Crystal record: Ca2CdI6 (P-31m)

The starting structure is a guess, made by putting other elements into another crystal's structure, and relaxing or resizing it with learned potentials.

How was it computed?
Structure relaxed by HSE06+D3 in the program VASP. Relaxed separately: r2SCAN+D3(BJ) (our DFT code) and the machine-learned potential PET-OMat-S+D3(BJ).

Computing times, on virtual CPUs of a shared AMD EPYC server
Method | k-points | One run
HSE06+D3 (VASP) | 2×2×2 | not given
r2SCAN+D3(BJ) (our DFT code) | 4×4×4 | 49 s on 1 CPU
mBEEF (VASP) | 4×4×4 | not given
r2SCAN+D4 (VASP) | 4×4×4 | not given
PBE0 (VASP) | 2×2×2 | not given
HSE06+BSE (VASP) | 4×4×4 | not given
PET-OMat-S+D3(BJ) | n/a | under 1 s on 1 CPU
One run is the wall time to compute the 9-atom cell from scratch, at fixed geometry with those k-points, plus any analysis of its bands, orbitals and charges, which differs between methods. Semilocal runs correct the energies, forces and stresses of HSE06+D3 (VASP) for a coarse k-mesh, and a single run's time leaves them out. The time of a method with +BSE in its name includes its semilocal bands and screening, but not the run whose gap it borrows.

Spin-orbit coupling is left out of the properties listed below, though the crystal holds I. The formation energy's elemental references include the I2 molecule. HSE06+D3 (VASP): In tests on layered crystals, this functional mostly had a layer's own lattice within 1%, but put the layers 2 to 3% too far apart. The HSE06+D3 k-mesh is coarse, which can put its gap about 0.05 eV off.

Where are the atoms?
The crystal is trigonal, P-31m (No. 162), with a = 7.683 Å, c = 7.158 Å. Its sites are Ca 2c (1/3, 2/3, 0); Cd 1a (0, 0, 0); I 6k (0, 0.3219, 0.244).

What does the calculation predict?
Property | HSE06+D3 | r2SCAN+D3(BJ) | PET-OMat-S+D3(BJ)
Band gap (eV) | 3.60 | 2.94 | n/a
Formation energy (eV/atom) | n/a | −1.720 | −1.584
Volume per atom (Å³) | 40.66 | 39.17 | 38.20
Bulk modulus (GPa) | n/a | n/a | 15
Harmonic-mean hole mass (m_e) | n/a | 0.75 | n/a

In HSE06+D3 the gap is direct; the valence edge is mainly I p; the conduction edge is mainly Cd s and I p. Local-orbital LDA in the program SIESTA disagrees on the harmonic-mean hole mass, giving 0.53 m_e. rVV10 in the program Quantum ESPRESSO disagrees on the band gap, giving 2.03 eV. Excitons were added by the Bethe-Salpeter equation (HSE06+BSE, in VASP), on r2SCAN bands moved rigidly to the gap of HSE06+D3. The equation's k-mesh and limited bands can put its refractive index 5% off, or 10% near the absorption edge. HSE06's gap is often 1 to 3 eV too narrow in a wide-gap crystal, and about 1 eV in a thin film, which puts the excitons too low by as much, and an index up to 15% too high. In HSE06+BSE, the mean refractive index at 589 nm is 2.22.

What is known of its stability?
At 0 K, HSE06+D3 finds no imaginary vibration at the zone centre.